Relaxed point defects in Ba2Sr2Zr3O8Se2 (I4/mmm)

Each is one defect in a periodic cell, named by the atoms that it adds and removes. Nearby atoms may have rearranged, and its site needn't be the most stable one. Unless it was free, the lattice is the bulk crystal's, which may come from another functional.

O in place of one Zr atom (Ba10O41Se10Sr10Zr14, charge +1, atomic moments summing to 0.7 μB), relaxed in r2SCAN:
85
Lattice="8.4477 4.2239 0 4.2239 -8.4477 0 2.1119 2.1119 -16.4173" pbc="T T T"
Zr 6.331 -2.114 -16.412
Zr 6.364 2.105 -16.4
O 12.683 2.072 -16.4
O 6.33 -6.382 -14.521
O 6.57 -2.187 -14.378
O 10.328 -2.125 -14.379
Ba 12.787 -0.193 -14.357
Ba 8.436 0.023 -14.369
O 10.406 2.213 -14.36
O 6.455 2.145 -14.344
Ba 8.268 -4.453 -14.174
Ba 8.555 4.365 -14.212
Ba 4.046 0.204 -14.116
O 4.24 -2.265 -12.597
Zr 6.282 -2.076 -12.371
O 10.46 -4.225 -12.26
O 12.433 -2.22 -12.347
Zr 10.455 -2.136 -12.309
O 6.441 0.021 -12.322
Zr 10.62 2.076 -12.345
O 10.514 -0.031 -12.223
Zr 6.385 2.11 -12.228
O 6.479 -4.028 -12.083
O 4.411 2.103 -12.146
O 8.547 2.082 -11.97
O 8.351 -2.023 -11.898
O 10.618 3.994 -11.908
Sr 4.471 -4.652 -10.861
Sr 8.462 -4.194 -10.52
Sr 8.52 4.349 -10.408
Sr 8.467 0.008 -10.332
Sr 3.751 0.672 -10.273
O 5.892 -6.443 -9.712
Se 10.583 -2.09 -9.509
Se 5.423 -1.911 -9.499
Se 6.372 2.168 -9.502
Se 3.091 -2.287 -9.389
Se 6.203 -5.253 -8.421
Se 4.316 -4.393 -7.106
Se 8.483 -0.002 -7.065
Se 8.376 -4.202 -7.027
Se 8.595 4.252 -7.024
Se 4.19 0.112 -6.915
Sr 6.396 2.148 -6.402
Sr 10.552 -2.18 -6.329
Sr 6.322 -2.04 -6.154
Sr 10.592 2.132 -6.156
Sr 6.377 -6.442 -5.741
O 10.55 -4.26 -4.404
O 4.26 -2.157 -4.386
O 10.615 -0.015 -4.442
O 8.466 -2.134 -4.336
O 6.375 -0.061 -4.256
O 8.478 2.074 -4.306
O 4.26 -6.355 -4.226
O 6.339 -4.252 -4.237
Zr 8.469 -4.228 -4.168
O 2.123 -0.065 -4.197
Zr 4.271 -0.032 -4.17
Zr 8.487 -0.024 -4.236
Zr 8.422 4.165 -4.23
Zr 4.231 -4.254 -4.126
O 4.195 2.092 -4.147
O 4.125 -4.182 -2.159
O 8.517 -4.165 -2.172
O 8.554 -0.058 -2.194
O 8.365 4.184 -2.223
Ba 2.117 -2.096 -2.062
Ba 6.364 -2.109 -2.074
Ba 10.56 -2.148 -2.065
O 4.252 -0.097 -2.147
Ba 6.339 2.073 -2.082
Ba 6.337 -6.396 -2.019
O 6.323 -4.224 -0.245
O 8.464 2.073 -0.165
O 4.21 -6.345 -0.128
O 2.136 -0.017 -0.094
O 6.359 -0.044 -0.147
O 4.231 2.093 -0.138
Zr 8.403 -4.266 -0.009
O 10.519 -4.256 -0.043
O 4.246 -2.128 -0.018
O 8.457 -2.126 -0.022
Zr 8.473 -0.011 -0.018
Zr 8.439 4.187 -0.048

O in place of one Zr atom (Ba10O41Se10Sr10Zr14, charge -1, atomic moments summing to 0.7 μB), loosely relaxed in r2SCAN:
85
Lattice="8.4477 4.2239 0 4.2239 -8.4477 0 2.1119 2.1119 -16.4173" pbc="T T T"
Zr 6.336 -2.096 -16.384
Zr 10.57 -2.114 -16.408
Zr 6.362 2.123 -16.391
Zr 10.592 2.109 -16.409
O 6.346 -6.322 -14.513
O 6.382 -2.148 -14.365
O 10.575 -2.056 -14.375
O 6.334 2.09 -14.368
O 10.523 2.076 -14.381
Ba 8.44 0.007 -14.294
Ba 12.839 -0.179 -14.16
Ba 8.619 4.374 -14.199
Ba 8.262 -4.401 -14.098
Ba 4.064 0.175 -14.109
O 10.622 -4.228 -12.39
O 4.23 -2.162 -12.343
Zr 10.502 -2.156 -12.283
O 8.411 -2.054 -12.281
O 6.337 0.033 -12.281
Zr 10.582 2.073 -12.276
Zr 6.323 -2.087 -12.244
O 10.56 -0.051 -12.217
Zr 6.348 2.125 -12.237
O 8.486 2.062 -12.234
O 10.569 4.045 -12.21
O 6.327 -4.069 -12.138
O 12.477 -2.104 -12.074
O 4.379 2.131 -12.131
Sr 4.266 -4.303 -10.576
Sr 8.618 4.299 -10.618
Sr 4.059 0.191 -10.358
Sr 8.088 -4.566 -10.334
Sr 8.447 0.047 -10.225
O 6.477 -6.553 -9.776
Se 10.42 -2.256 -9.463
Se 6.287 -2.078 -9.508
Se 10.645 2.083 -9.52
Se 6.395 2.212 -9.521
Se 5.345 -6.365 -8.436
Se 8.555 4.317 -7.129
Se 4.249 -4.259 -6.992
Se 8.353 -4.265 -6.988
Se 8.458 0.024 -6.991
Se 4.179 0.092 -6.967
Sr 6.329 2.139 -6.354
Sr 6.33 -2.062 -6.341
Sr 10.601 2.107 -6.303
Sr 10.504 -2.116 -6.229
Sr 6.44 -6.308 -5.753
O 10.603 -4.2 -4.427
O 4.264 -2.116 -4.358
O 8.488 2.152 -4.411
O 8.514 -2.09 -4.278
O 6.371 0 -4.272
O 10.597 0.022 -4.299
O 4.273 -6.326 -4.244
Zr 4.236 -4.203 -4.155
O 6.374 -4.24 -4.181
Zr 8.499 -4.18 -4.191
O 2.138 0.03 -4.22
Zr 4.285 -0.013 -4.185
Zr 8.474 0.028 -4.232
O 4.267 2.12 -4.193
Zr 8.468 4.225 -4.18
O 4.208 -4.165 -2.163
O 8.543 -4.189 -2.174
O 4.274 -0.059 -2.165
O 8.485 0.052 -2.198
O 8.386 4.173 -2.222
Ba 2.147 -2.102 -2.054
Ba 6.366 -2.1 -2.067
Ba 10.568 -2.087 -2.051
Ba 6.339 2.093 -2.064
Ba 6.377 -6.316 -2.005
O 4.246 -6.318 -0.156
O 6.353 -4.203 -0.128
O 10.562 -4.217 -0.082
O 4.263 -2.109 -0.066
O 8.446 -2.106 -0.131
O 2.142 0.005 -0.148
O 6.357 0.004 -0.101
O 10.577 -0.005 -0.099
O 4.25 2.118 -0.129
O 8.473 2.101 -0.1
Zr 0.017 0.004 -0.028

O in place of one Zr atom (Ba10O41Se10Sr10Zr14, charge -3, atomic moments summing to 0.7 μB), loosely relaxed in r2SCAN:
85
Lattice="8.4477 4.2239 0 4.2239 -8.4477 0 2.1119 2.1119 -16.4173" pbc="T T T"
Zr 6.379 -2.079 -16.402
Zr 10.587 -2.117 -16.405
Zr 6.399 2.141 -16.408
Zr 10.632 2.112 -16.394
O 6.424 -6.328 -14.528
O 6.492 -2.069 -14.365
O 10.488 -2.098 -14.384
O 6.379 2.119 -14.373
O 10.591 2.108 -14.371
Ba 8.497 0.027 -14.298
Ba 8.338 -4.371 -14.186
Ba 8.685 4.385 -14.151
Ba 12.892 -0.167 -14.138
Ba 4.102 0.191 -14.111
O 4.276 -2.079 -12.361
O 10.605 -4.217 -12.282
O 6.363 -4.047 -12.26
Zr 10.583 -2.131 -12.277
O 12.557 -2.108 -12.338
O 6.479 0.046 -12.263
O 10.544 -0.034 -12.278
O 8.532 2.093 -12.308
Zr 6.358 -2.073 -12.239
O 4.443 2.074 -12.213
Zr 6.417 2.134 -12.246
Zr 10.625 2.093 -12.24
O 10.589 4.055 -12.174
O 8.471 -2.088 -12.091
Sr 8.139 -4.526 -10.574
Sr 8.638 4.399 -10.46
Sr 4.36 -4.418 -10.385
Sr 4.098 0.163 -10.35
Sr 8.488 -0.045 -10.269
O 10.999 -1.953 -10.157
Se 6.263 -2.058 -9.517
Se 10.643 2.004 -9.534
Se 6.453 2.203 -9.515
Se 6.306 -6.377 -9.245
Se 9.937 -2.744 -8.859
Se 8.509 -0.04 -6.962
Se 8.459 4.25 -6.951
Se 4.214 -4.254 -6.937
Se 8.494 -4.213 -6.932
Se 4.269 0.013 -6.948
Sr 10.589 2.121 -6.371
Sr 6.367 -6.324 -6.257
Sr 6.356 -2.122 -6.327
Sr 6.389 2.108 -6.302
Sr 10.622 -2.094 -5.963
O 8.5 2.111 -4.269
O 4.265 -6.324 -4.22
Zr 4.277 -4.195 -4.192
O 6.387 -4.213 -4.247
Zr 8.496 -4.219 -4.169
O 10.604 -4.194 -4.223
O 4.282 -2.096 -4.232
O 8.516 -2.103 -4.206
O 2.165 0.021 -4.239
Zr 4.275 0.011 -4.21
O 6.39 0.018 -4.247
Zr 8.488 0.016 -4.182
O 10.606 -0.013 -4.205
O 4.282 2.13 -4.249
Zr 8.509 4.219 -4.224
O 4.27 -4.195 -2.152
O 8.492 -4.225 -2.151
O 4.299 0.023 -2.164
O 8.49 0.018 -2.151
O 8.485 4.204 -2.204
Ba 6.374 -6.322 -2.083
Ba 2.176 -2.098 -2.082
Ba 6.382 -2.09 -2.077
Ba 6.388 2.113 -2.076
Ba 10.614 -2.099 -2.047
O 4.278 -6.306 -0.111
O 2.169 -4.212 -0.098
O 6.377 -4.195 -0.142
O 10.587 -4.212 -0.079
O 4.287 -2.089 -0.101
O 8.484 -2.107 -0.102
O 2.182 0.02 -0.138
O 6.393 -0.007 -0.083
O 4.272 2.124 -0.11
O 8.498 2.104 -0.106
Zr 0.053 0.007 -0.046

O in place of one Zr atom (Ba10O41Se10Sr10Zr14, charge -5, atomic moments summing to 0.8 μB), loosely relaxed in r2SCAN:
85
Lattice="8.4477 4.2239 0 4.2239 -8.4477 0 2.1119 2.1119 -16.4173" pbc="T T T"
Zr 6.318 -2.087 -16.381
Zr 10.541 -2.122 -16.384
Zr 6.364 2.132 -16.383
Zr 10.577 2.094 -16.381
O 6.333 -6.338 -14.5
O 10.465 -2.085 -14.384
O 6.387 -2.03 -14.383
O 10.5 2.031 -14.383
O 6.458 2.094 -14.383
Ba 8.445 0.002 -14.266
Ba 8.267 -4.364 -14.112
Ba 12.816 -0.177 -14.116
Ba 4.078 0.175 -14.12
Ba 8.618 4.363 -14.133
O 4.221 -2.101 -12.457
O 10.57 -4.222 -12.434
O 6.332 -3.988 -12.32
O 12.446 -2.121 -12.306
O 8.382 -2.022 -12.282
O 10.518 -0.066 -12.309
O 6.378 0.068 -12.308
O 8.512 2.018 -12.261
O 4.453 2.12 -12.336
O 10.545 3.996 -12.312
Zr 10.481 -2.16 -12.226
Zr 6.284 -2.032 -12.218
Zr 10.608 2.031 -12.222
Zr 6.408 2.161 -12.222
O 6.382 -6.291 -10.869
Sr 8.825 4.543 -10.454
Sr 4.559 -4.631 -10.428
Sr 8.054 -4.549 -10.389
Sr 3.881 0.401 -10.439
Sr 8.445 0.005 -10.224
Se 10.487 -2.228 -9.54
Se 6.216 -2.053 -9.533
Se 10.681 2.051 -9.539
Se 6.384 2.217 -9.531
Se 6.287 -6.389 -8.647
Se 4.223 -4.195 -6.86
Se 8.457 -4.221 -6.872
Se 4.239 -0.029 -6.862
Se 8.441 -0.003 -6.942
Se 8.411 4.203 -6.881
Sr 10.539 2.13 -6.352
Sr 6.356 -2.126 -6.34
Sr 10.575 -2.098 -6.347
Sr 6.313 2.096 -6.317
Sr 6.341 -6.333 -5.849
O 4.235 -6.339 -4.179
Zr 4.201 -4.208 -4.162
O 6.331 -4.241 -4.163
Zr 8.467 -4.2 -4.162
O 10.556 -4.216 -4.154
O 8.431 -2.103 -4.194
O 2.119 0.01 -4.186
Zr 4.246 -0.016 -4.161
O 6.35 0.018 -4.178
Zr 8.454 0.005 -4.169
O 10.552 -0.015 -4.206
O 4.225 2.118 -4.185
O 8.46 2.098 -4.198
Zr 8.431 4.203 -4.193
O 4.229 -2.11 -4.132
O 8.455 4.194 -2.161
O 4.18 -4.226 -2.125
O 8.448 -4.219 -2.129
Ba 2.119 -2.098 -2.053
Ba 6.338 -2.118 -2.062
Ba 10.564 -2.108 -2.054
O 4.231 0.026 -2.126
O 8.481 -0.003 -2.142
Ba 6.332 2.108 -2.056
Ba 6.336 -6.326 -2.025
O 4.225 -6.318 -0.092
O 6.323 -4.208 -0.133
O 10.542 -4.221 -0.083
O 4.239 -2.095 -0.118
O 8.439 -2.12 -0.118
O 2.137 0.005 -0.076
O 6.354 -0.01 -0.141
O 10.559 0.004 -0.079
O 4.229 2.118 -0.102
O 8.45 2.092 -0.083
Zr 8.447 4.225 -0.008

Se in place of one Ba atom (Ba9O40Se11Sr10Zr15, charge -2), loosely relaxed in r2SCAN:
85
Lattice="8.4477 4.2239 0 4.2239 -8.4477 0 2.1119 2.1119 -16.4173" pbc="T T T"
O 4.211 -2.088 -16.378
O 10.534 4.208 -16.355
O 12.645 -2.127 -16.32
O 8.439 -2.034 -16.315
O 6.328 0.006 -16.326
O 4.196 2.025 -16.322
O 6.37 4.212 -16.348
O 6.195 -4.225 -16.233
Ba 8.437 -4.226 -14.354
Ba 4.225 -0.014 -14.354
Ba 8.423 -0.001 -14.355
Ba 12.648 -0.02 -14.35
Ba 8.445 4.231 -14.358
O 6.319 -6.385 -14.31
O 6.315 -2.08 -14.31
O 10.542 -2.104 -14.308
O 6.343 2.123 -14.309
O 10.536 2.082 -14.299
Zr 6.328 -6.346 -12.271
Zr 6.321 -2.117 -12.264
Zr 10.544 -2.114 -12.255
Zr 6.33 2.112 -12.252
O 6.329 -4.232 -12.25
O 10.538 -4.222 -12.222
O 4.209 -2.131 -12.213
O 8.432 -2.124 -12.226
O 12.659 -2.117 -12.22
O 6.325 0.001 -12.214
O 10.532 -0.005 -12.195
O 4.217 2.117 -12.23
O 8.438 2.118 -12.206
Zr 10.546 2.105 -12.236
O 10.554 4.213 -12.207
Sr 4.199 -4.231 -10.168
Sr 8.445 -4.225 -10.17
Sr 4.217 -0.007 -10.158
Sr 8.439 -0.001 -10.173
Sr 8.44 4.218 -10.161
Se 6.328 -6.333 -9.517
Se 6.318 -2.127 -9.503
Se 10.543 -2.122 -9.495
Se 6.325 2.112 -9.501
Se 10.555 2.102 -9.482
Se 4.203 -4.286 -6.891
Se 8.44 -4.214 -6.95
Se 4.252 0.01 -6.946
Se 8.451 0.011 -6.928
Se 8.439 4.255 -6.89
Sr 6.352 -6.346 -6.317
Sr 10.591 2.123 -6.268
Sr 6.314 -2.102 -6.221
Sr 10.514 -2.14 -6.236
Sr 6.332 2.131 -6.235
O 6.401 -3.919 -4.359
O 2.131 -0.337 -4.421
O 10.63 -4.058 -4.271
O 4.262 -2.089 -4.251
O 4.524 2.12 -4.325
Zr 8.445 -4.254 -4.153
O 8.569 -2.11 -4.195
O 6.351 -0.124 -4.17
Zr 8.457 -0.036 -4.196
O 10.613 -0.034 -4.19
O 8.381 2.078 -4.195
Zr 4.317 -4.102 -4.115
Zr 4.161 0.059 -4.146
Zr 8.514 4.14 -4.098
O 4.541 -6.327 -4.038
Se 5.888 -6.395 -2.621
O 8.599 -4.146 -2.109
O 4.053 -3.941 -2.078
Ba 2.105 -2.111 -2.073
Ba 6.355 -2.088 -2.101
Ba 10.571 -2.117 -2.129
O 4.278 -0.135 -2.106
O 8.465 -0.002 -2.1
Ba 6.294 2.06 -2.095
O 8.159 3.96 -2.072
Zr 4.222 -8.412 -0.043
Zr 4.258 -4.258 -0.042
Zr 8.424 -4.262 -0.038
O 8.454 -2.117 -0.001
Zr 4.174 0.003 -0.026
O 6.323 -0.015 -0.005
Zr 8.452 -0.001 0.002

Se in place of one Ba atom (Ba9O40Se11Sr10Zr15, charge -4), loosely relaxed in r2SCAN:
85
Lattice="8.4477 4.2239 0 4.2239 -8.4477 0 2.1119 2.1119 -16.4173" pbc="T T T"
O 10.559 0.019 -16.395
O 12.639 -2.082 -16.291
O 8.442 -1.997 -16.317
O 8.465 2.15 -16.313
O 6.425 4.235 -16.259
O 6.226 -4.199 -16.249
O 4.212 2.034 -15.824
Ba 12.665 -0.029 -14.392
Ba 8.407 0.051 -14.402
Ba 8.459 4.252 -14.407
O 6.199 -6.336 -14.317
Ba 8.453 -4.189 -14.346
O 6.321 -2.059 -14.305
O 10.528 -2.064 -14.294
Ba 4.234 -0.047 -14.338
O 6.462 2.106 -14.317
O 10.591 2.147 -14.303
Zr 6.329 -6.331 -12.319
Zr 10.554 -2.086 -12.257
O 4.221 2.144 -12.285
Zr 6.34 2.132 -12.312
O 6.347 -4.209 -12.241
O 10.543 -4.199 -12.242
O 4.223 -2.132 -12.175
Zr 6.331 -2.101 -12.25
O 8.435 -2.094 -12.196
O 12.653 -2.071 -12.178
O 6.327 0.013 -12.21
O 10.531 0.024 -12.207
O 8.46 2.127 -12.18
Zr 10.554 2.126 -12.247
O 10.569 4.236 -12.209
Sr 4.225 -4.219 -10.19
Sr 8.444 -4.2 -10.175
Sr 8.434 0.02 -10.195
Sr 4.231 0.011 -10.142
Sr 8.434 4.246 -10.15
Se 6.342 -6.328 -9.531
Se 6.327 -2.102 -9.497
Se 10.544 -2.085 -9.498
Se 6.322 2.134 -9.529
Se 10.558 2.12 -9.505
Se 8.383 -4.212 -6.954
Se 4.304 0.002 -6.985
Se 8.38 4.208 -6.979
Se 4.227 -4.217 -6.94
Se 8.484 0.023 -6.947
Sr 6.336 -6.428 -6.304
Sr 10.58 2.172 -6.283
Sr 10.568 -2.161 -6.161
Sr 6.319 -2.075 -6.15
Sr 6.316 2.136 -6.156
O 2.103 -0.149 -4.718
O 4.087 -6.323 -4.325
O 10.536 -4.194 -4.336
O 6.338 -4.088 -4.266
O 6.349 -0.008 -4.304
O 4.351 2.104 -4.316
Zr 4.279 -4.255 -4.17
Zr 8.466 -4.275 -4.172
O 4.182 -2.096 -4.174
O 8.467 -2.1 -4.199
Zr 8.409 0.011 -4.225
O 10.555 0.022 -4.172
O 8.444 2.143 -4.101
Zr 4.068 0.051 -4.03
Zr 8.583 4.306 -4.028
O 12.087 -4.284 -2.093
O 4.15 -4.155 -2.101
O 8.575 -4.149 -2.104
Ba 2.108 -2.329 -2.137
Ba 6.371 -2.177 -2.135
Ba 10.536 -2.116 -2.135
O 4.75 -0.176 -2.092
O 8.418 -0.012 -2.105
Se 2.105 1.085 -2.072
Ba 6.317 2.084 -2.125
Zr 4.352 -8.363 -0.138
Zr 4.069 0.057 -0.134
O 8.493 2.152 -0.057
Zr 8.465 -4.257 -0.041
O 2.106 -4.21 -0.008
Zr 4.267 -4.249 -0.043
O 4.154 -2.088 -0.003
Zr 8.404 0.009 -0.013

Se in place of one Ba atom (Ba9O40Se11Sr10Zr15, charge -1, atomic moments summing to 0.7 μB), loosely relaxed in r2SCAN:
85
Lattice="8.4477 4.2239 0 4.2239 -8.4477 0 2.1119 2.1119 -16.4173" pbc="T T T"
O 4.217 -2.081 -16.407
O 12.656 -2.136 -16.364
O 6.331 0.003 -16.381
Zr 10.561 2.11 -16.41
O 10.531 4.209 -16.38
O 6.207 -4.226 -16.283
O 8.443 -2.044 -16.333
O 4.204 2.016 -16.327
O 6.376 4.214 -16.348
O 6.316 -6.371 -14.315
Ba 8.44 -4.224 -14.342
O 6.316 -2.085 -14.313
O 10.556 -2.095 -14.314
Ba 4.221 -0.012 -14.344
Ba 8.427 -0.002 -14.344
Ba 12.651 -0.019 -14.34
O 6.346 2.106 -14.314
O 10.547 2.086 -14.306
Ba 8.45 4.231 -14.345
Zr 6.33 -6.343 -12.266
O 6.328 -4.231 -12.25
Zr 6.321 -2.116 -12.255
Zr 10.544 -2.115 -12.255
Zr 6.329 2.11 -12.251
O 10.544 -4.224 -12.238
O 4.21 -2.131 -12.215
O 8.433 -2.125 -12.235
O 12.661 -2.118 -12.22
O 6.325 -0.001 -12.221
O 10.535 -0.005 -12.198
O 4.216 2.116 -12.239
O 8.439 2.118 -12.212
Zr 10.548 2.104 -12.237
O 10.554 4.214 -12.211
Sr 4.207 -4.228 -10.178
Sr 8.437 -4.226 -10.181
Sr 4.22 -0.006 -10.169
Sr 8.426 -0.004 -10.176
Sr 8.436 4.216 -10.185
Se 6.325 -6.341 -9.516
Se 6.313 -2.129 -9.498
Se 10.543 -2.118 -9.497
Se 6.32 2.118 -9.501
Se 10.549 2.101 -9.476
Se 4.179 -4.29 -6.879
Se 8.4 -4.231 -6.945
Se 4.218 0.012 -6.929
Se 8.439 0.013 -6.923
Se 8.433 4.272 -6.881
Sr 6.323 -6.342 -6.341
Sr 10.462 -2.145 -6.29
Sr 6.303 2.127 -6.309
Sr 10.565 2.137 -6.264
Sr 6.308 -2.11 -6.229
O 6.363 -3.98 -4.31
O 10.621 -4.01 -4.254
O 2.113 -0.172 -4.269
O 4.581 2.127 -4.331
Zr 4.249 -4.077 -4.157
O 4.185 -2.087 -4.231
O 8.523 -2.124 -4.208
O 6.342 -0.162 -4.17
Zr 8.435 -0.065 -4.184
O 10.602 -0.09 -4.188
O 8.388 2.074 -4.212
Zr 8.434 4.098 -4.151
Zr 8.426 -4.252 -4.147
Zr 4.209 0.083 -4.147
O 4.677 -6.336 -3.879
Se 6.05 -6.395 -2.629
O 8.571 -4.167 -2.112
O 4.142 -4.065 -2.1
Ba 2.11 -2.103 -2.055
Ba 6.334 -2.103 -2.072
Ba 10.56 -2.123 -2.095
O 4.274 -0.072 -2.108
O 8.46 0.003 -2.108
O 8.267 4.031 -2.099
Ba 6.321 2.079 -2.042
Zr 4.23 -8.419 -0.03
Zr 4.251 -4.252 -0.024
Zr 8.423 -4.26 -0.023
O 8.463 -2.116 -0.016
Zr 4.179 0.01 -0.015
O 6.327 -0.018 -0.008

Se in place of one Ba atom (Ba9O40Se11Sr10Zr15, charge -3, atomic moments summing to 0.7 μB), loosely relaxed in r2SCAN:
85
Lattice="8.4477 4.2239 0 4.2239 -8.4477 0 2.1119 2.1119 -16.4173" pbc="T T T"
O 4.213 -2.095 -16.408
O 10.561 0.002 -16.406
O 8.439 2.091 -16.393
O 10.532 4.221 -16.387
O 6.218 -4.211 -16.274
O 12.666 -2.099 -16.326
O 8.448 -2.031 -16.312
O 6.334 -0.003 -16.339
O 6.464 4.218 -16.258
O 4.21 1.946 -16.176
Ba 8.444 -4.222 -14.354
Ba 4.232 -0.018 -14.359
Ba 8.42 0.025 -14.375
Ba 12.655 -0.019 -14.374
Ba 8.464 4.241 -14.368
O 6.297 -6.342 -14.313
O 6.313 -2.107 -14.305
O 10.55 -2.078 -14.306
O 6.377 2.106 -14.313
O 10.559 2.097 -14.3
Zr 6.333 -6.341 -12.28
Zr 6.331 -2.12 -12.256
Zr 10.55 -2.113 -12.259
Zr 6.334 2.114 -12.276
O 6.344 -4.23 -12.226
O 10.544 -4.224 -12.232
O 4.217 -2.138 -12.2
O 8.439 -2.126 -12.222
O 12.663 -2.114 -12.217
O 6.332 -0.004 -12.226
O 10.538 -0.001 -12.196
O 4.223 2.117 -12.247
O 8.448 2.117 -12.201
Zr 10.553 2.108 -12.233
O 10.569 4.217 -12.213
Sr 8.448 -4.225 -10.165
Sr 4.225 -0.005 -10.155
Sr 8.441 0.003 -10.163
Sr 4.223 -4.225 -10.148
Sr 8.439 4.222 -10.137
Se 6.341 -6.337 -9.512
Se 6.342 -2.121 -9.504
Se 10.553 -2.106 -9.5
Se 6.323 2.105 -9.504
Se 10.553 2.111 -9.491
Se 4.222 -4.234 -6.937
Se 8.439 -4.222 -6.937
Se 4.251 0.007 -6.941
Se 8.445 0.004 -6.922
Se 8.46 4.199 -6.921
Sr 6.345 -6.355 -6.329
Sr 6.319 -2.127 -6.203
Sr 10.567 -2.146 -6.205
Sr 10.591 2.116 -6.167
Sr 6.345 2.153 -6.172
O 6.353 -4.012 -4.354
O 12.392 -2.084 -4.409
O 10.555 -4.22 -4.257
O 4.2 -2.122 -4.285
O 2.109 -0.129 -4.317
O 4.424 2.09 -4.34
O 8.535 -2.104 -4.186
O 6.344 -0.086 -4.206
Zr 4.201 0.015 -4.15
Zr 8.457 0.015 -4.211
O 10.557 0.105 -4.18
O 8.397 2.118 -4.202
Zr 4.297 -4.262 -4.14
Zr 8.432 -4.28 -4.147
Zr 8.471 4.335 -4.089
Se 6.236 -6.568 -2.262
O 8.619 -4.105 -2.1
O 4.108 -4.046 -2.101
Ba 2.104 -2.134 -2.146
Ba 6.361 -2.118 -2.131
Ba 10.527 -2.088 -2.134
O 4.403 -0.243 -2.108
O 8.442 0.006 -2.103
Ba 6.323 2.09 -2.138
O 8.125 4.002 -2.089
Zr 4.259 -8.386 -0.079
Zr 4.15 0.038 -0.069
Zr 8.437 -4.266 -0.042
Zr 4.253 -4.228 -0.041
Zr 8.431 0.013 -0.014

Se in place of one Sr atom (Ba10O40Se11Sr9Zr15, charge +2), relaxed in r2SCAN:
85
Lattice="8.4477 4.2239 0 4.2239 -8.4477 0 2.1119 2.1119 -16.4173" pbc="T T T"
Zr 6.336 -2.118 -16.406
Zr 10.568 -2.109 -16.404
O 10.542 0.003 -16.378
Zr 6.325 2.095 -16.405
O 8.441 2.125 -16.381
Zr 10.549 2.115 -16.402
O 12.665 2.093 -16.384
O 10.568 4.222 -16.396
O 12.674 -2.113 -16.348
O 6.333 -0.011 -16.33
O 6.36 -6.321 -14.311
Ba 8.476 -4.201 -14.332
O 6.343 -2.178 -14.288
O 10.566 -2.126 -14.289
Ba 4.244 -0.037 -14.326
Ba 8.443 -0.004 -14.291
Ba 12.638 0.027 -14.326
O 6.286 2.127 -14.289
O 10.555 2.139 -14.287
Ba 8.412 4.193 -14.327
Zr 6.334 -6.338 -12.351
O 10.555 -4.228 -12.204
O 4.221 -2.113 -12.211
Zr 6.336 -2.119 -12.208
O 8.449 -2.138 -12.199
Zr 10.554 -2.114 -12.208
O 6.312 -0.012 -12.215
O 10.577 0.001 -12.205
Zr 6.329 2.105 -12.208
O 8.436 2.126 -12.208
Zr 10.551 2.108 -12.208
O 6.326 -4.259 -12.102
O 12.696 -2.123 -12.13
O 4.191 2.109 -12.108
O 10.556 4.25 -12.122
Sr 4.194 -4.212 -10.222
Sr 8.456 -4.202 -10.227
Sr 4.247 -0.018 -10.227
Sr 8.427 4.192 -10.23
Sr 8.443 -0.004 -10.064
Se 6.308 -2.116 -9.451
Se 10.558 -2.141 -9.458
Se 6.33 2.132 -9.458
Se 10.578 2.112 -9.455
Se 6.332 -6.343 -9.322
Se 6.337 -6.342 -6.982
Se 4.405 -4.458 -6.937
Se 8.214 -4.422 -6.942
Se 8.444 -0.007 -6.935
Se 4.032 0.223 -6.938
Se 8.668 4.401 -6.949
Sr 6.293 -2.069 -6.197
Sr 10.509 -2.149 -6.195
Sr 6.377 2.138 -6.19
Sr 10.595 2.055 -6.202
O 10.557 -4.228 -4.406
O 4.22 -2.117 -4.404
O 8.494 -2.129 -4.275
O 6.319 -0.054 -4.268
O 10.57 0.045 -4.259
O 8.395 2.118 -4.277
Zr 4.255 -4.249 -4.151
Zr 8.442 -0.004 -4.202
Zr 8.466 4.253 -4.167
Zr 8.425 -4.261 -4.148
Zr 4.187 0.012 -4.15
O 4.141 -6.333 -4.039
O 6.345 -4.141 -4.039
O 2.097 -0.092 -4.042
O 4.304 2.096 -4.039
Ba 6.339 -6.336 -2.103
O 8.545 -4.18 -2.095
O 4.182 -4.127 -2.095
Ba 2.103 -2.135 -2.102
Ba 6.34 -2.107 -2.089
Ba 10.542 -2.102 -2.101
O 4.266 -0.109 -2.096
O 8.441 -0.006 -2.118
Ba 6.336 2.095 -2.098
O 8.34 4.165 -2.109
O 4.227 -6.343 -0.044
O 6.34 -4.237 -0.012
O 2.101 -0.002 -0.038
O 4.217 2.105 -0.015
Zr 8.438 4.219 -0.041
